Relaxed structures from a DFT study of CH adsorbed on Ir(111) precovered with 5.8 O per nm²

They can include metastable forms and reference structures, such as a clean host or a free molecule. Learned potentials proposed many of the starting structures, and made any amorphous part.

A slab (CHIr96O6), relaxed in rev-vdW-DF2 with the first 64 atoms held:
104
Lattice="10.9144 0 0 -5.4572 9.4522 0 0 0 27.5" pbc="T T F"
Ir 1.364 0.788 6
Ir 4.093 0.788 6
Ir 6.822 0.788 6
Ir 9.55 0.788 6
Ir 0 3.151 6
Ir 2.729 3.151 6
Ir 5.457 3.151 6
Ir 8.186 3.151 6
Ir -1.364 5.514 6
Ir 1.364 5.514 6
Ir 4.093 5.514 6
Ir 6.822 5.514 6
Ir -2.729 7.877 6
Ir 0 7.877 6
Ir 2.729 7.877 6
Ir 5.457 7.877 6
Ir 0 0 8.228
Ir 2.729 0 8.228
Ir 5.457 0 8.228
Ir 8.186 0 8.228
Ir -1.364 2.363 8.228
Ir 1.364 2.363 8.228
Ir 4.093 2.363 8.228
Ir 6.822 2.363 8.228
Ir -2.729 4.726 8.228
Ir 0 4.726 8.228
Ir 2.729 4.726 8.228
Ir 5.457 4.726 8.228
Ir -4.093 7.089 8.228
Ir -1.364 7.089 8.228
Ir 1.364 7.089 8.228
Ir 4.093 7.089 8.228
Ir 0 1.575 10.456
Ir 2.729 1.575 10.456
Ir 5.457 1.575 10.456
Ir 8.186 1.575 10.456
Ir -1.364 3.938 10.456
Ir 1.364 3.938 10.456
Ir 4.093 3.938 10.456
Ir 6.822 3.938 10.456
Ir -2.729 6.301 10.456
Ir 0 6.301 10.456
Ir 2.729 6.301 10.456
Ir 5.457 6.301 10.456
Ir -4.093 8.665 10.456
Ir -1.364 8.665 10.456
Ir 1.364 8.665 10.456
Ir 4.093 8.665 10.456
Ir 1.364 0.788 12.684
Ir 4.093 0.788 12.684
Ir 6.822 0.788 12.684
Ir 9.55 0.788 12.684
Ir 0 3.151 12.684
Ir 2.729 3.151 12.684
Ir 5.457 3.151 12.684
Ir 8.186 3.151 12.684
Ir -1.364 5.514 12.684
Ir 1.364 5.514 12.684
Ir 4.093 5.514 12.684
Ir 6.822 5.514 12.684
Ir -2.729 7.877 12.684
Ir 0 7.877 12.684
Ir 2.729 7.877 12.684
Ir 5.457 7.877 12.684
Ir 0.003 0.021 14.9
Ir 2.723 0.007 14.927
Ir 1.379 2.353 14.899
Ir 4.099 2.366 14.87
Ir 6.806 2.363 14.924
Ir 9.546 2.364 14.87
Ir -2.708 4.723 14.905
Ir 0.012 4.713 14.936
Ir 2.712 4.724 14.905
Ir 5.47 4.73 14.941
Ir -4.085 7.088 14.873
Ir -1.368 7.101 14.918
Ir 1.365 7.084 14.861
Ir 4.101 7.081 14.898
Ir 0.005 9.439 14.875
Ir 2.748 9.443 14.91
Ir 5.464 1.533 17.123
Ir 8.156 1.498 17.119
Ir -0.006 1.559 17.129
Ir 4.095 3.966 17.116
Ir -2.668 6.339 17.144
Ir -0.034 6.318 17.143
Ir 2.728 6.298 17.135
Ir -1.392 8.632 17.116
Ir -4.11 8.685 17.119
Ir 1.393 8.682 17.135
Ir 4.099 8.717 17.112
Ir 2.718 1.517 17.213
Ir 6.74 3.871 17.187
Ir -1.34 3.953 17.198
Ir 1.373 3.952 17.184
Ir 5.393 6.292 17.203
O 8.159 3.063 18.418
O 2.794 3.179 18.446
O 6.891 5.543 18.401
C 1.365 7.1 18.372
O 5.439 7.936 18.448
O 4.156 0.719 18.462
O 0.007 3.076 18.466
H 1.367 7.106 19.471

A slab (CHIr96O6), relaxed in rev-vdW-DF2 with the first 64 atoms held:
104
Lattice="10.9144 0 0 -5.4572 9.4522 0 0 0 27.5" pbc="T T F"
Ir 1.364 0.788 6
Ir 4.093 0.788 6
Ir 6.822 0.788 6
Ir 9.55 0.788 6
Ir 0 3.151 6
Ir 2.729 3.151 6
Ir 5.457 3.151 6
Ir 8.186 3.151 6
Ir -1.364 5.514 6
Ir 1.364 5.514 6
Ir 4.093 5.514 6
Ir 6.822 5.514 6
Ir -2.729 7.877 6
Ir 0 7.877 6
Ir 2.729 7.877 6
Ir 5.457 7.877 6
Ir 0 0 8.228
Ir 2.729 0 8.228
Ir 5.457 0 8.228
Ir 8.186 0 8.228
Ir -1.364 2.363 8.228
Ir 1.364 2.363 8.228
Ir 4.093 2.363 8.228
Ir 6.822 2.363 8.228
Ir -2.729 4.726 8.228
Ir 0 4.726 8.228
Ir 2.729 4.726 8.228
Ir 5.457 4.726 8.228
Ir -4.093 7.089 8.228
Ir -1.364 7.089 8.228
Ir 1.364 7.089 8.228
Ir 4.093 7.089 8.228
Ir 0 1.575 10.456
Ir 2.729 1.575 10.456
Ir 5.457 1.575 10.456
Ir 8.186 1.575 10.456
Ir -1.364 3.938 10.456
Ir 1.364 3.938 10.456
Ir 4.093 3.938 10.456
Ir 6.822 3.938 10.456
Ir -2.729 6.301 10.456
Ir 0 6.301 10.456
Ir 2.729 6.301 10.456
Ir 5.457 6.301 10.456
Ir -4.093 8.665 10.456
Ir -1.364 8.665 10.456
Ir 1.364 8.665 10.456
Ir 4.093 8.665 10.456
Ir 1.364 0.788 12.684
Ir 4.093 0.788 12.684
Ir 6.822 0.788 12.684
Ir 9.55 0.788 12.684
Ir 0 3.151 12.684
Ir 2.729 3.151 12.684
Ir 5.457 3.151 12.684
Ir 8.186 3.151 12.684
Ir -1.364 5.514 12.684
Ir 1.364 5.514 12.684
Ir 4.093 5.514 12.684
Ir 6.822 5.514 12.684
Ir -2.729 7.877 12.684
Ir 0 7.877 12.684
Ir 2.729 7.877 12.684
Ir 5.457 7.877 12.684
Ir 2.719 0.01 14.931
Ir 5.466 0.001 14.92
Ir -1.365 2.375 14.896
Ir 1.358 2.361 14.869
Ir 4.096 2.355 14.877
Ir 6.832 2.366 14.871
Ir 0.019 4.711 14.907
Ir 2.747 4.736 14.916
Ir 5.446 4.732 14.926
Ir 8.179 4.726 14.929
Ir -4.073 7.077 14.91
Ir -1.36 7.089 14.869
Ir 1.345 7.079 14.908
Ir 4.094 7.085 14.87
Ir 2.753 9.446 14.905
Ir 5.459 9.431 14.922
Ir 5.504 1.525 17.146
Ir 0.01 1.578 17.14
Ir 2.711 1.585 17.122
Ir 8.192 1.569 17.137
Ir 1.414 3.938 17.092
Ir 6.794 3.938 17.089
Ir 0.007 6.274 17.111
Ir 2.69 6.298 17.128
Ir 5.465 6.277 17.14
Ir -1.295 8.732 17.133
Ir 1.322 8.681 17.131
Ir -1.354 3.924 17.189
Ir 4.095 4.004 17.225
Ir -2.721 6.247 17.195
Ir -4.095 8.744 17.199
Ir 4.096 8.662 17.187
C 9.556 2.293 18.412
O 5.504 3.095 18.441
O -2.649 7.93 18.4
O 2.651 7.859 18.441
O 2.688 3.128 18.469
O -1.28 5.521 18.498
O 5.469 7.811 18.454
H 9.553 2.28 19.51

A slab (CHIr96O6), relaxed in rev-vdW-DF2 with the first 64 atoms held:
104
Lattice="10.9144 0 0 -5.4572 9.4522 0 0 0 27.5" pbc="T T F"
Ir 1.364 0.788 6
Ir 4.093 0.788 6
Ir 6.822 0.788 6
Ir 9.55 0.788 6
Ir 0 3.151 6
Ir 2.729 3.151 6
Ir 5.457 3.151 6
Ir 8.186 3.151 6
Ir -1.364 5.514 6
Ir 1.364 5.514 6
Ir 4.093 5.514 6
Ir 6.822 5.514 6
Ir -2.729 7.877 6
Ir 0 7.877 6
Ir 2.729 7.877 6
Ir 5.457 7.877 6
Ir 0 0 8.228
Ir 2.729 0 8.228
Ir 5.457 0 8.228
Ir 8.186 0 8.228
Ir -1.364 2.363 8.228
Ir 1.364 2.363 8.228
Ir 4.093 2.363 8.228
Ir 6.822 2.363 8.228
Ir -2.729 4.726 8.228
Ir 0 4.726 8.228
Ir 2.729 4.726 8.228
Ir 5.457 4.726 8.228
Ir -4.093 7.089 8.228
Ir -1.364 7.089 8.228
Ir 1.364 7.089 8.228
Ir 4.093 7.089 8.228
Ir 0 1.575 10.456
Ir 2.729 1.575 10.456
Ir 5.457 1.575 10.456
Ir 8.186 1.575 10.456
Ir -1.364 3.938 10.456
Ir 1.364 3.938 10.456
Ir 4.093 3.938 10.456
Ir 6.822 3.938 10.456
Ir -2.729 6.301 10.456
Ir 0 6.301 10.456
Ir 2.729 6.301 10.456
Ir 5.457 6.301 10.456
Ir -4.093 8.665 10.456
Ir -1.364 8.665 10.456
Ir 1.364 8.665 10.456
Ir 4.093 8.665 10.456
Ir 1.364 0.788 12.684
Ir 4.093 0.788 12.684
Ir 6.822 0.788 12.684
Ir 9.55 0.788 12.684
Ir 0 3.151 12.684
Ir 2.729 3.151 12.684
Ir 5.457 3.151 12.684
Ir 8.186 3.151 12.684
Ir -1.364 5.514 12.684
Ir 1.364 5.514 12.684
Ir 4.093 5.514 12.684
Ir 6.822 5.514 12.684
Ir -2.729 7.877 12.684
Ir 0 7.877 12.684
Ir 2.729 7.877 12.684
Ir 5.457 7.877 12.684
Ir 0.003 0.002 14.869
Ir 2.719 0.002 14.927
Ir 1.364 2.344 14.922
Ir -1.365 2.369 14.874
Ir 4.098 2.363 14.876
Ir 6.825 2.356 14.942
Ir -2.723 4.728 14.87
Ir 0.013 4.712 14.92
Ir 2.723 4.728 14.876
Ir 5.46 4.721 14.94
Ir -4.085 7.084 14.873
Ir -1.364 7.094 14.92
Ir 1.365 7.085 14.864
Ir 4.102 7.093 14.923
Ir 0 9.439 14.877
Ir 2.744 9.446 14.928
Ir 5.46 1.528 17.13
Ir 0.001 1.575 17.137
Ir 1.326 3.905 17.114
Ir 4.065 3.943 17.128
Ir -1.316 3.952 17.139
Ir -2.683 6.322 17.141
Ir -0.054 6.254 17.146
Ir 2.713 6.275 17.137
Ir -1.399 8.624 17.111
Ir 1.347 8.642 17.134
Ir -4.084 8.654 17.133
Ir 2.659 1.52 17.216
Ir 8.126 1.514 17.2
Ir 6.747 3.875 17.196
Ir 5.389 6.254 17.198
Ir 4.074 8.633 17.182
O 4.129 0.731 18.445
O 9.582 0.803 18.443
O 2.71 3.191 18.446
O 8.237 3.175 18.413
O 6.88 5.526 18.409
C 1.338 7.059 18.371
O 5.5 7.879 18.442
H 1.34 7.061 19.47

A slab (CHIr96O6), relaxed in rev-vdW-DF2 with the first 64 atoms held:
104
Lattice="10.9144 0 0 -5.4572 9.4522 0 0 0 27.5" pbc="T T F"
Ir 1.364 0.788 6
Ir 4.093 0.788 6
Ir 6.822 0.788 6
Ir 9.55 0.788 6
Ir 0 3.151 6
Ir 2.729 3.151 6
Ir 5.457 3.151 6
Ir 8.186 3.151 6
Ir -1.364 5.514 6
Ir 1.364 5.514 6
Ir 4.093 5.514 6
Ir 6.822 5.514 6
Ir -2.729 7.877 6
Ir 0 7.877 6
Ir 2.729 7.877 6
Ir 5.457 7.877 6
Ir 0 0 8.228
Ir 2.729 0 8.228
Ir 5.457 0 8.228
Ir 8.186 0 8.228
Ir -1.364 2.363 8.228
Ir 1.364 2.363 8.228
Ir 4.093 2.363 8.228
Ir 6.822 2.363 8.228
Ir -2.729 4.726 8.228
Ir 0 4.726 8.228
Ir 2.729 4.726 8.228
Ir 5.457 4.726 8.228
Ir -4.093 7.089 8.228
Ir -1.364 7.089 8.228
Ir 1.364 7.089 8.228
Ir 4.093 7.089 8.228
Ir 0 1.575 10.456
Ir 2.729 1.575 10.456
Ir 5.457 1.575 10.456
Ir 8.186 1.575 10.456
Ir -1.364 3.938 10.456
Ir 1.364 3.938 10.456
Ir 4.093 3.938 10.456
Ir 6.822 3.938 10.456
Ir -2.729 6.301 10.456
Ir 0 6.301 10.456
Ir 2.729 6.301 10.456
Ir 5.457 6.301 10.456
Ir -4.093 8.665 10.456
Ir -1.364 8.665 10.456
Ir 1.364 8.665 10.456
Ir 4.093 8.665 10.456
Ir 1.364 0.788 12.684
Ir 4.093 0.788 12.684
Ir 6.822 0.788 12.684
Ir 9.55 0.788 12.684
Ir 0 3.151 12.684
Ir 2.729 3.151 12.684
Ir 5.457 3.151 12.684
Ir 8.186 3.151 12.684
Ir -1.364 5.514 12.684
Ir 1.364 5.514 12.684
Ir 4.093 5.514 12.684
Ir 6.822 5.514 12.684
Ir -2.729 7.877 12.684
Ir 0 7.877 12.684
Ir 2.729 7.877 12.684
Ir 5.457 7.877 12.684
Ir -1.354 2.364 14.919
Ir 1.362 2.36 14.876
Ir 4.08 2.362 14.939
Ir 6.827 2.365 14.874
Ir 0 4.721 14.883
Ir 2.746 4.734 14.93
Ir 5.462 4.729 14.868
Ir 8.171 4.726 14.924
Ir -1.362 7.091 14.871
Ir 1.362 7.07 14.932
Ir 4.097 7.091 14.872
Ir -2.723 9.45 14.867
Ir 0.006 9.447 14.921
Ir 5.456 9.431 14.918
Ir 2.737 9.451 14.877
Ir -4.079 7.092 14.965
Ir 5.466 1.504 17.131
Ir 2.698 1.572 17.116
Ir 8.17 1.554 17.131
Ir 1.379 3.935 17.065
Ir 6.786 3.915 17.108
Ir -0.004 6.263 17.12
Ir 5.478 6.3 17.144
Ir 4.068 8.632 17.112
Ir -1.304 8.688 17.142
Ir 1.322 8.687 17.131
Ir -0.018 1.573 17.193
Ir -1.362 3.901 17.189
Ir 4.037 3.87 17.212
Ir -2.772 6.208 17.207
Ir 2.657 6.266 17.213
Ir -4.176 8.653 17.206
C 9.475 2.307 18.435
O 5.488 3.069 18.443
O 4.135 5.527 18.436
O -2.667 7.899 18.381
O 2.688 7.927 18.445
O 1.391 0.817 18.493
O -1.313 5.508 18.489
H 9.484 2.311 19.534

A slab (CHIr96O6), relaxed in rev-vdW-DF2 with the first 64 atoms held:
104
Lattice="10.9144 0 0 -5.4572 9.4522 0 0 0 27.5" pbc="T T F"
Ir 1.364 0.788 6
Ir 4.093 0.788 6
Ir 6.822 0.788 6
Ir 9.55 0.788 6
Ir 0 3.151 6
Ir 2.729 3.151 6
Ir 5.457 3.151 6
Ir 8.186 3.151 6
Ir -1.364 5.514 6
Ir 1.364 5.514 6
Ir 4.093 5.514 6
Ir 6.822 5.514 6
Ir -2.729 7.877 6
Ir 0 7.877 6
Ir 2.729 7.877 6
Ir 5.457 7.877 6
Ir 0 0 8.228
Ir 2.729 0 8.228
Ir 5.457 0 8.228
Ir 8.186 0 8.228
Ir -1.364 2.363 8.228
Ir 1.364 2.363 8.228
Ir 4.093 2.363 8.228
Ir 6.822 2.363 8.228
Ir -2.729 4.726 8.228
Ir 0 4.726 8.228
Ir 2.729 4.726 8.228
Ir 5.457 4.726 8.228
Ir -4.093 7.089 8.228
Ir -1.364 7.089 8.228
Ir 1.364 7.089 8.228
Ir 4.093 7.089 8.228
Ir 0 1.575 10.456
Ir 2.729 1.575 10.456
Ir 5.457 1.575 10.456
Ir 8.186 1.575 10.456
Ir -1.364 3.938 10.456
Ir 1.364 3.938 10.456
Ir 4.093 3.938 10.456
Ir 6.822 3.938 10.456
Ir -2.729 6.301 10.456
Ir 0 6.301 10.456
Ir 2.729 6.301 10.456
Ir 5.457 6.301 10.456
Ir -4.093 8.665 10.456
Ir -1.364 8.665 10.456
Ir 1.364 8.665 10.456
Ir 4.093 8.665 10.456
Ir 1.364 0.788 12.684
Ir 4.093 0.788 12.684
Ir 6.822 0.788 12.684
Ir 9.55 0.788 12.684
Ir 0 3.151 12.684
Ir 2.729 3.151 12.684
Ir 5.457 3.151 12.684
Ir 8.186 3.151 12.684
Ir -1.364 5.514 12.684
Ir 1.364 5.514 12.684
Ir 4.093 5.514 12.684
Ir 6.822 5.514 12.684
Ir -2.729 7.877 12.684
Ir 0 7.877 12.684
Ir 2.729 7.877 12.684
Ir 5.457 7.877 12.684
Ir 2.719 0.006 14.934
Ir -1.364 2.368 14.874
Ir 1.378 2.357 14.906
Ir 4.099 2.368 14.869
Ir 6.813 2.364 14.916
Ir -2.722 4.745 14.908
Ir 0.012 4.713 14.913
Ir 2.725 4.734 14.875
Ir 5.465 4.726 14.948
Ir -4.09 7.085 14.873
Ir -1.366 7.096 14.934
Ir 1.362 7.084 14.858
Ir 4.097 7.077 14.899
Ir -5.444 9.445 14.905
Ir -0.008 9.43 14.907
Ir 2.748 9.442 14.91
Ir 8.199 1.519 17.101
Ir -0.005 1.574 17.075
Ir 5.48 1.562 17.111
Ir -1.303 3.929 17.133
Ir 1.333 3.926 17.128
Ir 4.064 3.965 17.125
Ir -0.004 6.256 17.141
Ir 2.724 6.293 17.133
Ir 1.394 8.676 17.134
Ir 4.086 8.701 17.107
Ir 2.688 1.587 17.206
Ir 6.76 3.845 17.188
Ir -2.684 6.292 17.198
Ir 5.36 6.276 17.216
Ir -4.124 8.716 17.208
Ir -1.33 8.656 17.169
O 4.167 0.821 18.445
O 8.254 3.083 18.418
O 6.817 5.465 18.412
C 1.366 7.082 18.374
O 2.709 3.228 18.464
O -2.705 7.889 18.46
O 5.362 7.911 18.468
H 1.365 7.091 19.473
